Relaxed structures from a DFT study of Ti on Hf's site in a stack of amorphous HfO2 between TiN(001) electrodes with 5.2 more O per nm²

They can include metastable forms and reference structures, such as a clean host or a free molecule. Learned potentials proposed many of the starting structures, and made any amorphous part.

A periodic cell (Hf52N65O118Ti66), relaxed in HSE06:
301
Lattice="10.79 0 0 0 10.79 0 0.7237 -0.3621 28.615" pbc="T T T"
Ti 1.713 1.525 0.008
Ti 3.438 3.951 0.016
Ti 0.938 5.575 0.007
Ti 5.149 6.497 0.01
Ti 10.068 3.13 0.076
N 9.66 5.21 0.121
N 7.183 6.877 0.146
Ti 2.442 8.137 0.087
N 8.832 9.359 0.145
N 2.087 10.202 0.065
Ti 4.322 10.645 0.05
N 6.318 0.259 0.226
N 3.866 1.909 0.159
N 7.96 2.732 0.248
N 1.346 3.533 0.217
N 5.521 4.412 0.209
N 2.977 6.067 0.151
N 0.508 7.689 0.198
N 4.742 8.58 0.196
N 10.435 1.09 0.254
N 8.398 0.657 2.215
N 1.758 1.478 2.195
Ti 3.924 1.9 2.243
N 5.921 2.318 2.195
N 10.062 3.154 2.213
N 3.425 3.98 2.179
Ti 5.493 4.34 2.247
N 7.588 4.815 2.202
N 0.933 5.631 2.2
N 5.088 6.487 2.204
N 9.227 7.293 2.19
Ti 0.45 7.751 2.246
N 2.578 8.15 2.173
Ti 4.706 8.592 2.237
N 6.762 8.965 2.204
Ti 8.863 9.351 2.243
N 0.082 9.798 2.243
Ti 2.083 10.204 2.23
N 4.247 10.624 2.181
Ti 6.383 0.311 2.257
Ti 10.403 1.014 2.26
Ti 7.916 2.747 2.26
Ti 1.395 3.535 2.284
Ti 9.676 5.268 2.273
Ti 2.966 6.068 2.254
Ti 7.217 6.862 2.262
N 6.327 0.245 4.349
N 10.476 1.075 4.348
Ti 1.725 1.518 4.318
N 3.837 1.909 4.331
N 7.992 2.728 4.348
Ti 10.068 3.108 4.327
Ti 3.424 3.998 4.308
N 5.51 4.396 4.332
Ti 7.588 4.817 4.337
N 9.643 5.226 4.333
Ti 0.92 5.602 4.316
N 3.014 6.05 4.319
Ti 5.107 6.509 4.333
N 7.165 6.894 4.314
N 0.517 7.721 4.34
Ti 2.646 8.122 4.319
N 4.665 8.555 4.319
Ti 6.695 8.959 4.339
N 8.815 9.389 4.339
N 2.179 10.213 4.315
Ti 4.23 10.598 4.297
Ti 8.435 0.662 4.366
Ti 5.935 2.307 4.357
N 1.35 3.572 4.35
Ti 9.202 7.327 4.361
Ti 0.116 9.848 4.379
Ti 10.465 1.085 6.433
Ti 3.871 1.888 6.441
Ti 7.964 2.737 6.438
N 10.076 3.154 6.448
Ti 1.396 3.552 6.412
Ti 5.478 4.303 6.403
Ti 9.7 5.239 6.417
Ti 2.957 6.041 6.385
N 5.089 6.464 6.43
Ti 7.208 6.869 6.375
Ti 0.506 7.742 6.434
Ti 4.664 8.625 6.387
Ti 8.807 9.384 6.434
Ti 2.191 10.243 6.416
N 4.258 10.627 6.438
Ti 6.316 0.292 6.457
N 8.402 0.668 6.49
N 1.768 1.502 6.472
N 5.919 2.309 6.501
N 3.429 3.972 6.463
N 7.583 4.808 6.464
N 0.94 5.639 6.465
N 9.237 7.318 6.492
N 2.601 8.144 6.459
N 6.735 8.967 6.477
N 10.897 9.815 6.501
N 9.637 5.244 8.441
N 2.992 6.031 8.421
N 7.176 6.883 8.434
N 6.316 0.251 8.545
N 10.514 1.095 8.503
N 3.832 1.921 8.476
N 7.979 2.745 8.479
N 1.38 3.581 8.525
N 5.547 4.359 8.486
Ti 5.124 6.433 8.488
N 0.539 7.763 8.512
N 4.641 8.55 8.493
N 8.788 9.384 8.519
N 2.202 10.236 8.474
Ti 9.169 7.37 8.631
Ti 2.673 8.112 8.597
Ti 10.969 9.869 8.642
Ti 7.631 4.833 8.652
Ti 0.947 5.609 8.699
Ti 8.416 0.646 8.796
Ti 1.76 1.548 8.809
Ti 5.942 2.317 8.794
Ti 10.064 3.146 8.831
Ti 3.421 3.978 8.826
Ti 6.643 8.913 8.755
Ti 4.218 -0.078 8.974
O 5.047 6.156 10.323
O 8.587 0.816 10.512
O 9.976 3.423 10.522
O 7.636 4.905 10.537
O 0.673 5.799 10.451
O 9.321 7.362 10.528
O 2.663 7.968 10.465
O 0.275 9.805 10.496
O 5.722 2.447 10.569
O 3.697 3.849 10.603
O 6.404 8.533 10.563
O 4.159 0.226 10.659
O 1.873 1.498 10.671
Hf 0.643 7.851 11.249
Hf 5.771 4.441 11.274
Hf 9.648 5.217 11.574
Hf 4.388 7.606 11.582
Hf 3.765 2.034 11.926
Hf 7.944 8.394 11.914
Hf 1.027 0.206 12.048
O 7.372 10.342 12.39
Hf 8.444 1.284 12.457
O 7.33 2.877 12.566
O 1.614 9.123 12.613
O 5.499 6.094 12.71
O 10.909 6.551 12.668
O 9.738 8.876 12.66
O 8.322 6.456 12.812
O 10.433 1.309 12.924
O 3.013 6.819 12.858
O 2.437 3.478 13.026
O 4.881 3.637 12.988
O 4.548 9.006 12.969
O 2.568 0.879 13.14
O 10.06 4.13 13.136
O 4.993 1.139 13.575
O 7.005 8.261 13.741
Hf 3.423 5.149 13.891
Hf 6.126 10.104 14.029
Hf 0.744 3.333 14.139
Hf 9.782 7.444 14.122
Hf 2.839 8.61 14.23
Hf 6.315 2.752 14.384
Hf 6.677 6.295 14.429
O 7.527 1.038 14.458
O 7.396 4.45 14.724
O 0.831 7.803 14.936
O 1.66 4.97 14.965
Hf 3.357 0.941 15.187
O 4.929 5.263 15.231
O 1.907 10.141 15.205
O 4.417 9.853 15.254
O 8.625 6.426 15.546
O 3.234 7.064 15.525
O 9.291 8.849 15.524
O 1.753 2.122 15.584
O 10.117 0.697 15.847
O 10.231 3.369 15.84
O 4.818 2.386 15.87
O 6.873 9.907 16.012
O 6.286 7.269 16.234
Hf 11.036 9.593 16.253
O 7.436 2.689 16.432
Hf 8.721 4.502 16.366
Hf 8.229 0.698 16.528
Hf 1.415 6.529 16.547
Hf 11.193 2.006 17.146
Hf 4.613 6.392 17.099
Hf 7.975 8.181 17.124
O 3.567 0.413 17.199
O 10.54 5.538 17.274
Hf 5.134 9.826 17.304
O 0.786 8.128 17.481
Hf 5.735 2.76 17.686
O 9.038 9.911 17.724
O 0.821 0.082 17.816
O 4.113 8.231 17.753
O 6.474 0.772 17.901
O 5.859 4.771 17.851
O 2.765 5.809 17.87
O 9.404 1.657 18.165
O 8.488 4.274 18.341
O 8.368 6.644 18.377
O 6.565 8.838 18.501
O 1.734 2.204 18.669
Hf 2.642 0.391 19.029
Ti 10.042 5.606 19.044
O 4.552 2.061 19.216
Hf 10.098 -0.23 19.419
O 10.719 3.914 19.433
O 4.912 6.431 19.407
O 4.58 10.236 19.437
O 6.852 2.797 19.622
Hf 6.977 5.541 19.589
Hf 8.891 2.837 19.897
O 0.769 6.502 19.904
O 9.586 8.613 19.906
Hf 6.292 0.663 19.977
Hf 2.857 6.115 19.98
O 1.272 9.908 19.97
O 2.948 4.116 20.127
Hf 5.242 8.329 20.232
O 8.325 0.667 20.367
O 10.591 1.547 20.537
O 8.731 5.043 20.607
O 7.13 7.301 20.599
Hf 1.333 2.927 20.686
O 3.002 8.004 20.745
O 2.679 1.292 20.87
Hf 4.475 3.055 20.998
Hf 0.688 8.309 21.064
O 6.427 9.751 21.265
O 5.688 4.622 21.356
Hf 8.463 8.579 21.59
O 5.534 1.447 21.727
O 10.213 9.945 21.7
O 8.9 2.896 21.998
O 0.573 4.308 22.042
O 2.925 5.928 22.121
O 9.835 7.211 22.111
O 5.181 7.397 22.149
Hf 9.595 0.977 22.406
O 2.959 3.011 22.485
O 3.901 9.977 22.459
Hf 9.43 4.997 22.654
Hf 2.731 0.799 22.887
O 0.722 1.441 23.038
O 1.383 8.353 23.01
O 8.108 10.347 22.986
Hf 5.843 -0.112 23.145
Hf 3.448 7.859 23.071
Hf 5.867 5.61 23.162
O 7.724 5.958 23.186
Hf 1.995 4.742 23.46
O 4.247 1.212 24.171
O 10.859 5.766 24.191
O 6.414 3.797 24.315
O 6.829 1.158 24.443
O 9.291 3.893 24.441
O 3.912 4.483 24.409
O 6.516 9.251 24.491
O 1.876 -0.011 24.608
O 9.453 1.18 24.576
O 2.393 6.598 24.623
O 4.956 6.787 24.592
O 9.618 8.847 24.648
Hf 11.196 7.74 24.748
O 3.943 9.035 24.74
O 1.205 3.387 24.874
Hf 4.886 2.838 25.146
Hf 11.411 1.495 25.239
Hf 8.271 10.186 25.164
Hf 7.931 2.643 25.292
Hf 10.492 4.628 25.968
Hf 5.54 8.271 25.965
Hf 3.65 5.773 26.079
Hf 2.912 9.913 26.16
O 1.179 8.843 26.392
O 6.234 2.526 26.622
O 10.162 6.663 26.613
O 10.189 -0.212 26.804
O 2.235 1.041 26.796
O 8.066 0.99 26.787
O 10.636 2.688 26.833
O 4.031 3.793 26.795
O 8.486 4.221 26.774
O 1.682 5.244 26.797
O 5.65 6.264 26.843
O 7.466 8.811 26.76
O 4.904 10.137 26.826
O 3.554 7.782 26.864
Ti 11.28 9.589 28.056
Ti 9.087 0.408 28.281
Ti 6.707 1.906 28.277
Ti 9.99 6.86 28.398
Ti 8.275 4.43 28.552
Ti 7.51 8.611 28.573
